Relaxed structures from a DFT study of HfI4 adsorbed on fluorinated α-Al2O3(0001), with 15.3 bridging F per nm²

They can include metastable forms and reference structures, such as a clean host or a free molecule. Learned potentials proposed many of the starting structures, and made any amorphous part.

A slab (Al42F42HfI4O42), relaxed in r2SCAN+rVV10 with the first 28 atoms held:
131
Lattice="12.5758 0 0 -6.2879 10.891 0 0 0 27" pbc="T T F"
F 10.91 0.639 5
F 1.387 1.123 5.001
F 3.873 1.349 5.001
F 6.419 2.195 5.001
F 9.472 2.679 5
F -0.618 2.905 5
F 1.928 3.751 5
F 4.981 4.235 5
F 7.466 4.461 5
F -2.563 5.307 5
F 0.489 5.791 5
F 2.975 6.017 5
F 5.521 6.863 5
F -4.002 7.347 5
F -1.516 7.573 5
F 1.03 8.419 5.001
F 4.082 8.903 5
F 6.568 9.129 5
F -3.462 9.975 5
F -0.409 10.459 5
F 2.077 10.684 5
Al 5.391 1.038 5.824
Al 0.899 2.593 5.824
Al 8.984 4.149 5.824
Al 4.492 5.705 5.824
Al 0.001 7.261 5.824
Al -4.49 8.817 5.824
Al 3.594 10.373 5.824
Al 2.696 0.519 6.153
Al 10.78 2.074 6.153
Al 6.289 3.631 6.153
Al 1.797 5.186 6.152
Al -2.694 6.742 6.152
Al 5.391 8.298 6.152
Al 0.899 9.854 6.153
O 4.28 0.076 7.067
O 6.778 0.556 7.067
O 9.605 0.924 7.066
O -0.211 1.632 7.066
O 2.287 2.112 7.067
O 5.114 2.48 7.067
O 7.873 3.188 7.066
O 10.371 3.667 7.065
O 0.622 4.036 7.065
O 3.382 4.744 7.066
O 5.88 5.224 7.066
O 8.706 5.592 7.066
O -1.11 6.3 7.065
O 1.389 6.78 7.066
O 4.215 7.148 7.066
O 6.975 7.856 7.066
O -3.103 8.336 7.066
O -0.276 8.704 7.066
O 2.483 9.412 7.066
O 4.982 9.891 7.066
O -4.767 10.259 7.067
Al 0.001 0 7.881
Al 8.085 1.556 7.882
Al 3.594 3.112 7.882
Al -0.897 4.668 7.879
Al 7.187 6.224 7.881
Al 2.696 7.779 7.881
Al -1.796 9.335 7.882
Al 5.391 1.037 8.427
Al 0.9 2.593 8.426
Al 8.983 4.149 8.426
Al 4.493 5.705 8.426
Al 0.001 7.261 8.425
Al -4.491 8.817 8.426
Al 3.594 10.372 8.426
O 8.362 0.112 9.243
O 11.189 0.482 9.241
O 1.113 0.961 9.242
O 3.87 1.669 9.244
O 6.697 2.038 9.243
O 9.197 2.517 9.242
O -0.621 3.224 9.239
O 2.206 3.594 9.242
O 4.706 4.073 9.243
O 7.463 4.78 9.242
O -2.286 5.15 9.239
O 0.215 5.629 9.239
O 2.973 6.336 9.241
O 5.799 6.706 9.243
O 8.298 7.185 9.241
O -1.519 7.892 9.242
O 1.308 8.262 9.242
O 3.808 8.741 9.243
O 6.565 9.448 9.243
O -3.184 9.817 9.243
O -0.684 10.296 9.244
Al 2.696 0.518 10.164
Al 10.78 2.074 10.161
Al 6.289 3.631 10.164
Al 1.798 5.187 10.161
Al -2.695 6.742 10.161
Al 5.391 8.298 10.164
Al 0.899 9.854 10.164
Al 0.001 -0.001 10.477
Al 8.086 1.556 10.478
Al 3.594 3.112 10.478
Al -0.897 4.668 10.471
Al 7.186 6.224 10.476
Al 2.696 7.78 10.476
Al -1.796 9.335 10.478
F 7.057 0.401 11.312
F 9.601 1.244 11.312
F -0.485 1.469 11.307
F 2.565 1.957 11.312
F 5.109 2.799 11.312
F 7.6 3.025 11.312
F -1.924 3.512 11.306
F 0.617 4.356 11.306
F 3.107 4.58 11.312
F 6.16 5.068 11.313
F 8.702 5.91 11.307
F -1.385 6.134 11.306
F 1.667 6.624 11.307
F 4.21 7.465 11.311
F 6.702 7.692 11.311
F -2.824 8.179 11.312
F -0.281 9.021 11.312
F 2.209 9.246 11.313
F 5.259 9.736 11.312
F -4.773 10.579 11.313
F -2.282 10.803 11.312
I 0.688 2.729 14.509
I 9.203 4.278 14.51
I -0.002 7.021 14.516
Hf -0.896 4.674 15.402
I -0.897 4.671 18.063

A slab (Al42F42HfI4O42), relaxed in r2SCAN+rVV10 with the first 28 atoms held:
131
Lattice="12.5758 0 0 -6.2879 10.891 0 0 0 27" pbc="T T F"
F 10.91 0.639 5
F 1.387 1.123 5.001
F 3.873 1.349 5.001
F 6.419 2.195 5.001
F 9.472 2.679 5
F -0.618 2.905 5
F 1.928 3.751 5
F 4.981 4.235 5
F 7.466 4.461 5
F -2.563 5.307 5
F 0.489 5.791 5
F 2.975 6.017 5
F 5.521 6.863 5
F -4.002 7.347 5
F -1.516 7.573 5
F 1.03 8.419 5.001
F 4.082 8.903 5
F 6.568 9.129 5
F -3.462 9.975 5
F -0.409 10.459 5
F 2.077 10.684 5
Al 5.391 1.038 5.824
Al 0.899 2.593 5.824
Al 8.984 4.149 5.824
Al 4.492 5.705 5.824
Al 0.001 7.261 5.824
Al -4.49 8.817 5.824
Al 3.594 10.373 5.824
Al 2.696 0.519 6.153
Al 10.78 2.075 6.153
Al 6.289 3.631 6.152
Al 1.797 5.186 6.152
Al -2.694 6.742 6.152
Al 5.391 8.298 6.152
Al 0.899 9.854 6.153
O 4.28 0.076 7.066
O 6.779 0.556 7.066
O 9.605 0.924 7.066
O -0.212 1.632 7.066
O 2.287 2.112 7.065
O 5.114 2.48 7.065
O 7.873 3.188 7.066
O 10.371 3.668 7.066
O 0.622 4.036 7.065
O 3.381 4.744 7.065
O 5.88 5.224 7.065
O 8.707 5.592 7.065
O -1.11 6.3 7.066
O 1.389 6.78 7.066
O 4.215 7.148 7.066
O 6.975 7.856 7.066
O -3.103 8.335 7.066
O -0.276 8.703 7.066
O 2.483 9.412 7.066
O 4.982 9.891 7.066
O -4.768 10.259 7.066
Al 0.001 0 7.882
Al 8.085 1.556 7.882
Al 3.594 3.112 7.878
Al -0.897 4.668 7.881
Al 7.187 6.224 7.88
Al 2.696 7.78 7.881
Al -1.796 9.335 7.881
Al 5.391 1.037 8.425
Al 0.899 2.593 8.425
Al 8.984 4.149 8.425
Al 4.492 5.706 8.425
Al 0.001 7.261 8.425
Al -4.491 8.816 8.425
Al 3.594 10.373 8.427
O 8.362 0.113 9.243
O 11.189 0.482 9.243
O 1.112 0.961 9.242
O 3.87 1.668 9.239
O 6.697 2.038 9.242
O 9.197 2.517 9.243
O -0.622 3.224 9.242
O 2.206 3.594 9.239
O 4.706 4.073 9.239
O 7.464 4.781 9.24
O -2.286 5.15 9.242
O 0.214 5.629 9.241
O 2.972 6.336 9.242
O 5.799 6.707 9.242
O 8.299 7.185 9.242
O -1.519 7.892 9.242
O 1.307 8.262 9.243
O 3.807 8.74 9.243
O 6.565 9.448 9.243
O -3.184 9.817 9.241
O -0.683 10.296 9.242
Al 2.696 0.518 10.161
Al 10.78 2.075 10.163
Al 6.289 3.631 10.161
Al 1.797 5.186 10.161
Al -2.694 6.742 10.164
Al 5.391 8.298 10.163
Al 0.899 9.854 10.164
Al 0.002 0 10.478
Al 8.085 1.557 10.478
Al 3.594 3.112 10.471
Al -0.898 4.668 10.476
Al 7.188 6.224 10.476
Al 2.695 7.779 10.478
Al -1.796 9.334 10.476
F 7.056 0.401 11.312
F 9.6 1.243 11.312
F -0.485 1.469 11.312
F 2.568 1.956 11.306
F 5.108 2.801 11.306
F 7.598 3.025 11.312
F -1.925 3.512 11.313
F 0.617 4.354 11.307
F 3.106 4.578 11.306
F 6.158 5.069 11.307
F 8.702 5.91 11.311
F -1.383 6.136 11.311
F 1.667 6.623 11.312
F 4.21 7.466 11.312
F 6.7 7.691 11.313
F -2.825 8.18 11.311
F -0.282 9.023 11.313
F 2.209 9.247 11.312
F 5.261 9.736 11.312
F -4.772 10.579 11.312
F -2.281 10.804 11.307
I 5.183 1.172 14.511
I 1.125 2.728 14.513
I 4.501 5.465 14.509
Hf 3.604 3.122 15.401
I 3.606 3.125 18.062

A slab (Al42F42HfI4O42), relaxed in r2SCAN+rVV10 with the first 28 atoms held:
131
Lattice="12.5758 0 0 -6.2879 10.891 0 0 0 27" pbc="T T F"
F 10.91 0.639 5
F 1.387 1.123 5.001
F 3.873 1.349 5.001
F 6.419 2.195 5.001
F 9.472 2.679 5
F -0.618 2.905 5
F 1.928 3.751 5
F 4.981 4.235 5
F 7.466 4.461 5
F -2.563 5.307 5
F 0.489 5.791 5
F 2.975 6.017 5
F 5.521 6.863 5
F -4.002 7.347 5
F -1.516 7.573 5
F 1.03 8.419 5.001
F 4.082 8.903 5
F 6.568 9.129 5
F -3.462 9.975 5
F -0.409 10.459 5
F 2.077 10.684 5
Al 5.391 1.038 5.824
Al 0.899 2.593 5.824
Al 8.984 4.149 5.824
Al 4.492 5.705 5.824
Al 0.001 7.261 5.824
Al -4.49 8.817 5.824
Al 3.594 10.373 5.824
Al 2.696 0.519 6.153
Al 10.78 2.075 6.153
Al 6.289 3.631 6.153
Al 1.797 5.186 6.152
Al -2.694 6.742 6.152
Al 5.391 8.298 6.152
Al 0.899 9.854 6.152
O 4.28 0.077 7.066
O 6.778 0.557 7.066
O 9.605 0.924 7.066
O -0.211 1.632 7.066
O 2.287 2.112 7.066
O 5.113 2.48 7.066
O 7.873 3.188 7.066
O 10.371 3.668 7.066
O 0.622 4.035 7.066
O 3.382 4.744 7.066
O 5.88 5.224 7.066
O 8.706 5.592 7.066
O -1.11 6.3 7.066
O 1.388 6.779 7.065
O 4.215 7.147 7.065
O 6.975 7.856 7.066
O -3.103 8.336 7.066
O -0.276 8.703 7.065
O 2.483 9.412 7.065
O 4.982 9.892 7.066
O -4.767 10.259 7.066
Al 0.001 0 7.882
Al 8.085 1.556 7.881
Al 3.594 3.112 7.881
Al -0.898 4.668 7.881
Al 7.187 6.224 7.881
Al 2.695 7.78 7.879
Al -1.795 9.336 7.881
Al 5.39 1.038 8.426
Al 0.899 2.593 8.426
Al 8.983 4.149 8.426
Al 4.492 5.705 8.425
Al 0.001 7.26 8.425
Al -4.49 8.817 8.426
Al 3.594 10.373 8.425
O 8.362 0.113 9.241
O 11.188 0.482 9.243
O 1.112 0.961 9.243
O 3.87 1.669 9.243
O 6.697 2.039 9.243
O 9.197 2.517 9.242
O -0.621 3.224 9.242
O 2.206 3.594 9.242
O 4.706 4.073 9.243
O 7.463 4.78 9.243
O -2.286 5.149 9.241
O 0.214 5.628 9.241
O 2.971 6.335 9.24
O 5.8 6.706 9.241
O 8.299 7.185 9.242
O -1.52 7.892 9.241
O 1.308 8.262 9.238
O 3.808 8.741 9.239
O 6.566 9.449 9.242
O -3.184 9.818 9.243
O -0.684 10.297 9.24
Al 2.696 0.519 10.165
Al 10.78 2.075 10.163
Al 6.288 3.631 10.164
Al 1.796 5.186 10.163
Al -2.694 6.742 10.161
Al 5.392 8.299 10.161
Al 0.9 9.854 10.159
Al 0 0 10.479
Al 8.084 1.556 10.477
Al 3.594 3.112 10.477
Al -0.897 4.667 10.476
Al 7.187 6.224 10.477
Al 2.697 7.777 10.472
Al -1.795 9.336 10.476
F 7.055 0.4 11.307
F 9.599 1.243 11.311
F -0.486 1.469 11.312
F 2.565 1.957 11.312
F 5.108 2.8 11.312
F 7.599 3.024 11.313
F -1.927 3.513 11.311
F 0.617 4.355 11.312
F 3.108 4.581 11.311
F 6.158 5.07 11.313
F 8.702 5.911 11.312
F -1.384 6.136 11.308
F 1.664 6.626 11.307
F 4.213 7.463 11.301
F 6.702 7.693 11.31
F -2.823 8.18 11.312
F -0.277 9.022 11.303
F 2.211 9.245 11.306
F 5.258 9.736 11.311
F -4.773 10.577 11.312
F -2.281 10.803 11.312
I -0.606 7.55 14.519
I 3.582 6.414 14.581
I 2.485 10.627 14.599
Hf 1.804 8.196 15.448
I 1.759 8.173 18.108
